Relaxed surfaces of SiKMgLiS4 (I-4)

Miller indices refer to the conventional cell with roughly a = 6.5 Å, c = 8.2 Å. A slab's termination, or an adsorbate's site, needn't be the most stable one. Unless it was free, the lattice is the bulk crystal's, which may come from another functional.

A (101) slab (3 K, 3 Li, 3 Mg, 12 S and 3 Si atoms), relaxed in r2SCAN+rVV10 with the first 8 atoms held:
24
Lattice="6.16 0 0 2.7389 5.5176 0 0 0 29.9955" pbc="T T F"
K 0.682 0.423 12.874
S 6.324 5.364 13.688
Li 3.762 2.333 14.147
S 6.068 2.273 15.197
Si 6.842 4.242 15.42
S 2.791 4.106 15.675
Mg 1.023 0.634 16.694
S 6.026 5.226 17.122
K 6.075 3.429 7.86
S 2.994 3.103 8.344
Li 3.071 5.083 9.81
S 2.716 0.043 10.029
Si 3.426 2.058 10.129
S 5.539 1.892 10.486
Mg 6.433 3.964 11.677
S 2.644 3.179 11.783
K 4.102 2.574 18.063
S 7.07 1.907 18.812
Li 7.344 3.996 20.324
Si 1.514 0.901 20.607
S 3.513 4.422 20.601
S 3.616 0.649 20.786
Mg 4.72 2.587 21.583
S 7.007 2.215 22.148

A (100) slab (4 K, 4 Li, 4 Mg, 16 S and 4 Si atoms), relaxed in r2SCAN+rVV10 with the first 12 atoms held:
32
Lattice="6.4922 0 0 0 8.2151 0 0 0 27.8303" pbc="T T F"
K 3.246 0 12.292
Li 0 2.054 12.292
Si 3.246 4.108 12.292
Mg 0 6.161 12.292
S 4.512 5.3 13.519
S 2.02 2.915 13.558
S 5.226 1.192 14.312
S 1.227 7.023 14.272
Si 0 0 15.538
Mg 3.246 2.054 15.538
K 0 4.108 15.538
Li 3.246 6.161 15.538
S 5.496 1.237 7.639
S 1.461 6.912 7.792
K 0.249 4.03 8.622
Si 0.289 0.044 8.834
Li 3.156 6.361 9.333
Mg 3.894 1.304 9.397
S 1.521 1.312 10.087
S 5.339 7.327 10.269
S 4.614 3.051 11.019
S 1.943 5.271 11.077
S 1.303 1.164 16.753
S 5.125 7.159 16.811
S 4.399 3.219 17.561
S 1.725 5.419 17.744
Mg 5.844 5.411 18.433
Li 0.09 2.254 18.497
Si 2.957 4.152 18.997
K 2.997 8.137 19.208
S 1.785 2.805 20.038
S 4.243 5.344 20.191

A (101) slab (6 K, 6 Li, 6 Mg, 24 S and 6 Si atoms), relaxed in r2SCAN+rVV10 with the first 18 atoms held:
48
Lattice="6.4922 0 0 0 10.4707 0 0 0 30.8408" pbc="T T F"
K 3.246 4.433 12.874
K 0 9.668 12.874
S 1.227 2.27 13.688
S 4.473 7.505 13.688
Li 3.246 0.809 14.147
Li 0 6.044 14.147
S 5.226 4.116 15.197
S 1.98 9.351 15.197
Si 0 2.42 15.42
Si 3.246 7.655 15.42
S 5.266 0.7 15.675
S 2.02 5.935 15.675
Mg 3.246 4.031 16.694
Mg 0 9.267 16.694
S 1.266 2.595 17.122
S 4.512 7.83 17.122
K 3.246 0.407 17.967
K 0 5.643 17.967
K 0.124 3.854 7.848
S 1.531 6.485 8.759
S 5.162 1.365 9.101
Li 0.1 9.908 9.319
Li 3.209 5.047 9.623
S 2.175 2.937 10.061
S 5.291 8.106 10.085
Si 3.513 1.307 10.45
Si 0.182 6.513 10.361
S 5.429 4.776 10.6
S 2.214 10.088 10.558
Mg 6.467 2.55 11.203
Mg 3.269 8.044 11.436
S 1.315 6.733 12.167
S 4.504 1.529 12.315
S 4.402 3.497 19.014
S 1.127 8.816 19.029
Li 6.359 1.769 19.08
Li 3.142 7.168 19.113
S 1.725 5.171 20.476
S 4.917 10.341 20.537
Si 2.994 3.452 20.692
S 5.007 6.926 20.718
Si 6.228 8.67 20.71
S 1.637 1.835 20.763
Mg 5.868 4.582 20.954
Mg 2.528 10.065 21.076
S 4.234 3.564 22.399
S 1.002 8.762 22.409
K 2.964 6.391 23.052

A (301) slab (6 K, 6 Li, 6 Mg, 24 S and 6 Si atoms), relaxed in r2SCAN+rVV10 with the first 19 atoms held:
48
Lattice="6.4922 0 0 3.2461 12.743 0 0 0 29.041" pbc="T T F"
S 2.02 0.016 12.321
K 3.246 5.463 12.447
S 8.472 10.901 12.611
S 4.512 2.332 12.89
Li 6.492 7.449 12.97
Si 3.246 9.435 13.493
Mg 6.492 11.421 14.016
S 1.227 3.806 14.058
S 8.512 7.96 14.414
K 6.492 0.664 14.54
S 5.226 6.102 14.704
S 4.512 10.276 14.983
Li 3.246 2.651 15.063
Si 6.492 4.637 15.586
Mg 3.246 6.623 16.109
S 7.719 11.75 16.151
S 5.266 3.161 16.507
K 6.492 8.609 16.632
S 1.98 1.303 16.796
S 7.754 5.368 7.595
K 6.196 2.76 8.157
S 5.444 7.968 8.243
Si 6.679 6.428 9.01
Li 2.809 4.634 9.209
S 4.464 0.714 9.828
Mg 3.876 7.521 9.98
K 6.61 10.355 10.134
S 5.234 5.152 10.16
S 1.848 2.907 10.533
S 7.995 7.179 10.553
Si 3.252 1.485 11.364
Li 9.447 12.715 11.361
Mg 6.425 3.611 11.963
S 4.596 8.674 11.995
S 7.801 5.434 17.042
Li 3.09 10.371 17.373
Mg 6.221 1.232 17.72
Si 6.454 12.546 17.728
S 4.435 7.018 18.234
S 5.071 11.191 18.575
K 3.333 3.798 19.043
S 8.276 9.05 19.04
Li 6.814 6.443 19.13
S 4.491 0.584 19.211
Si 3.167 7.585 19.949
Mg 6.087 9.509 20.028
S 2.025 6.037 20.702
S 4.497 8.401 21.356

A (112) slab (4 K, 4 Li, 4 Mg, 16 S and 4 Si atoms), relaxed in r2SCAN+rVV10 with the first 12 atoms held:
32
Lattice="6.16 0 0 0 9.1813 0 0 0 27.7139" pbc="T T F"
Si 1.364 0 11.748
Li 4.444 2.295 11.748
K 1.364 4.591 11.748
Mg 4.444 6.886 11.748
S 1.883 0.028 13.812
S 5.601 2.828 13.939
S 5.56 6.353 13.902
S 2.677 4.563 14.522
K 4.785 0 14.809
Mg 1.705 2.295 14.809
Si 4.785 4.591 14.809
Li 1.705 6.886 14.809
S 4.939 2.761 7.95
S 5.028 6.403 7.969
S 2.152 4.649 8.283
K 3.838 9.126 8.602
Si 4.234 4.636 8.728
Li 0.968 6.52 8.918
Mg 0.882 2.799 8.974
S 2.149 1.726 10.764
S 4.619 4.575 10.856
S 2.181 7.428 10.864
S 5.417 9.155 11.424
S 2.789 1.626 16.897
S 5.359 4.596 16.893
S 2.684 7.297 16.913
Mg 5.018 6.925 17.276
S 6.059 9.022 17.627
Si 2.022 9.082 17.941
K 2.199 4.419 17.961
Li 4.403 1.116 18.739
S 2.688 9.173 19.87
